Relaxed structures from a DFT study of MoI adsorbed on Mo(110)

They can include metastable forms and reference structures, such as a clean host or a free molecule. Learned potentials proposed many of the starting structures, and made any amorphous part.

A slab (IMo65), relaxed in rev-vdW-DF2 with the first 32 atoms held:
66
Lattice="10.9074 0 0 -3.6358 10.2836 0 0 0 25" pbc="T T F"
Mo 0 0 6
Mo 2.727 0 6
Mo 5.454 0 6
Mo 8.181 0 6
Mo -0.909 2.571 6
Mo 1.818 2.571 6
Mo 4.545 2.571 6
Mo 7.272 2.571 6
Mo -1.818 5.142 6
Mo 0.909 5.142 6
Mo 3.636 5.142 6
Mo 6.363 5.142 6
Mo -2.727 7.713 6
Mo 0 7.713 6
Mo 2.727 7.713 6
Mo 5.454 7.713 6
Mo 0.909 1.285 8.226
Mo 3.636 1.285 8.226
Mo 6.363 1.285 8.226
Mo 9.089 1.285 8.226
Mo 0 3.856 8.226
Mo 2.727 3.856 8.226
Mo 5.454 3.856 8.226
Mo 8.181 3.856 8.226
Mo -0.909 6.427 8.226
Mo 1.818 6.427 8.226
Mo 4.545 6.427 8.226
Mo 7.272 6.427 8.226
Mo -1.818 8.998 8.226
Mo 0.909 8.998 8.226
Mo 3.636 8.998 8.226
Mo 6.363 8.998 8.226
Mo 0.019 0.028 10.437
Mo 4.537 2.556 10.45
Mo 3.62 5.107 10.434
Mo 5.462 7.712 10.438
Mo 8.187 0.008 10.458
Mo 1.817 2.57 10.467
Mo 7.265 2.577 10.472
Mo 9.992 2.58 10.457
Mo 0.899 5.143 10.458
Mo 6.355 5.136 10.479
Mo 9.077 5.149 10.48
Mo -2.721 7.733 10.454
Mo 0 7.711 10.46
Mo 2.724 7.705 10.467
Mo -0.898 10.278 10.469
Mo 1.825 10.28 10.465
Mo 0.9 1.27 12.572
Mo 3.635 1.281 12.596
Mo 6.379 1.25 12.606
Mo 9.054 1.31 12.621
Mo 0.011 3.858 12.607
Mo 2.742 3.871 12.581
Mo 5.428 3.852 12.64
Mo -0.903 6.43 12.607
Mo 1.781 6.446 12.616
Mo 4.499 6.436 12.61
Mo -1.787 8.985 12.613
Mo 0.926 8.998 12.622
Mo 6.365 9.006 12.628
Mo 8.259 3.809 12.651
Mo 7.272 6.452 12.725
Mo 3.617 9.023 12.691
Mo 5.513 7.67 14.401
I 6.908 4.684 14.987

A slab (IMo65), relaxed in rev-vdW-DF2 with the first 32 atoms held:
66
Lattice="10.9074 0 0 -3.6358 10.2836 0 0 0 25" pbc="T T F"
Mo 0 0 6
Mo 2.727 0 6
Mo 5.454 0 6
Mo 8.181 0 6
Mo -0.909 2.571 6
Mo 1.818 2.571 6
Mo 4.545 2.571 6
Mo 7.272 2.571 6
Mo -1.818 5.142 6
Mo 0.909 5.142 6
Mo 3.636 5.142 6
Mo 6.363 5.142 6
Mo -2.727 7.713 6
Mo 0 7.713 6
Mo 2.727 7.713 6
Mo 5.454 7.713 6
Mo 0.909 1.285 8.226
Mo 3.636 1.285 8.226
Mo 6.363 1.285 8.226
Mo 9.089 1.285 8.226
Mo 0 3.856 8.226
Mo 2.727 3.856 8.226
Mo 5.454 3.856 8.226
Mo 8.181 3.856 8.226
Mo -0.909 6.427 8.226
Mo 1.818 6.427 8.226
Mo 4.545 6.427 8.226
Mo 7.272 6.427 8.226
Mo -1.818 8.998 8.226
Mo 0.909 8.998 8.226
Mo 3.636 8.998 8.226
Mo 6.363 8.998 8.226
Mo -0.908 2.571 10.439
Mo 7.274 2.578 10.447
Mo 0.93 5.174 10.444
Mo -0.022 7.711 10.443
Mo 4.515 10.258 10.447
Mo 2.722 0.001 10.468
Mo 5.446 0.001 10.477
Mo 1.827 2.576 10.463
Mo 4.55 2.568 10.46
Mo 3.647 5.14 10.459
Mo 6.371 5.135 10.466
Mo -1.811 5.15 10.467
Mo 2.72 7.716 10.485
Mo 5.457 7.708 10.46
Mo 8.179 7.713 10.456
Mo 7.261 10.276 10.459
Mo 3.557 1.322 12.635
Mo 6.299 1.329 12.63
Mo 9.09 1.283 12.615
Mo 2.77 3.839 12.616
Mo 5.476 3.845 12.622
Mo 0.006 3.873 12.627
Mo -0.941 6.449 12.615
Mo 1.81 6.403 12.573
Mo 4.542 6.42 12.61
Mo 7.28 6.406 12.611
Mo 3.727 8.945 12.624
Mo -1.819 9.013 12.613
Mo 0.864 9.007 12.619
Mo 6.394 8.978 12.619
Mo 0.912 1.285 12.697
Mo 8.182 3.862 12.69
Mo -0.905 2.573 14.403
I 2.327 9.886 14.896

A slab (IMo65), relaxed in rev-vdW-DF2 with the first 32 atoms held:
66
Lattice="10.9074 0 0 -3.6358 10.2836 0 0 0 25" pbc="T T F"
Mo 0 0 6
Mo 2.727 0 6
Mo 5.454 0 6
Mo 8.181 0 6
Mo -0.909 2.571 6
Mo 1.818 2.571 6
Mo 4.545 2.571 6
Mo 7.272 2.571 6
Mo -1.818 5.142 6
Mo 0.909 5.142 6
Mo 3.636 5.142 6
Mo 6.363 5.142 6
Mo -2.727 7.713 6
Mo 0 7.713 6
Mo 2.727 7.713 6
Mo 5.454 7.713 6
Mo 0.909 1.285 8.226
Mo 3.636 1.285 8.226
Mo 6.363 1.285 8.226
Mo 9.089 1.285 8.226
Mo 0 3.856 8.226
Mo 2.727 3.856 8.226
Mo 5.454 3.856 8.226
Mo 8.181 3.856 8.226
Mo -0.909 6.427 8.226
Mo 1.818 6.427 8.226
Mo 4.545 6.427 8.226
Mo 7.272 6.427 8.226
Mo -1.818 8.998 8.226
Mo 0.909 8.998 8.226
Mo 3.636 8.998 8.226
Mo 6.363 8.998 8.226
Mo 2.727 0 10.439
Mo 4.565 2.6 10.444
Mo 8.16 7.684 10.444
Mo 5.459 0.009 10.463
Mo 8.181 0 10.456
Mo -0.899 2.564 10.469
Mo 1.824 2.579 10.463
Mo 7.284 2.566 10.467
Mo -1.81 5.132 10.467
Mo 0.909 5.142 10.456
Mo 6.363 5.142 10.468
Mo 3.627 5.152 10.467
Mo -0.006 7.705 10.463
Mo 2.717 7.72 10.469
Mo 5.442 7.717 10.467
Mo 7.266 10.275 10.463
Mo 3.671 1.335 12.596
Mo 6.415 1.268 12.615
Mo 9.108 1.284 12.613
Mo 0.008 3.84 12.613
Mo 2.693 3.9 12.615
Mo 5.453 3.855 12.578
Mo 8.175 3.86 12.604
Mo -0.875 6.384 12.615
Mo 1.81 6.445 12.613
Mo 4.55 6.424 12.604
Mo 7.273 6.429 12.578
Mo -1.853 8.949 12.596
Mo 3.617 9 12.613
Mo 6.31 9.016 12.614
Mo 0.929 1.272 12.696
Mo 0.889 9.013 12.695
Mo 2.723 0.003 14.404
I 2.704 0.022 17.039
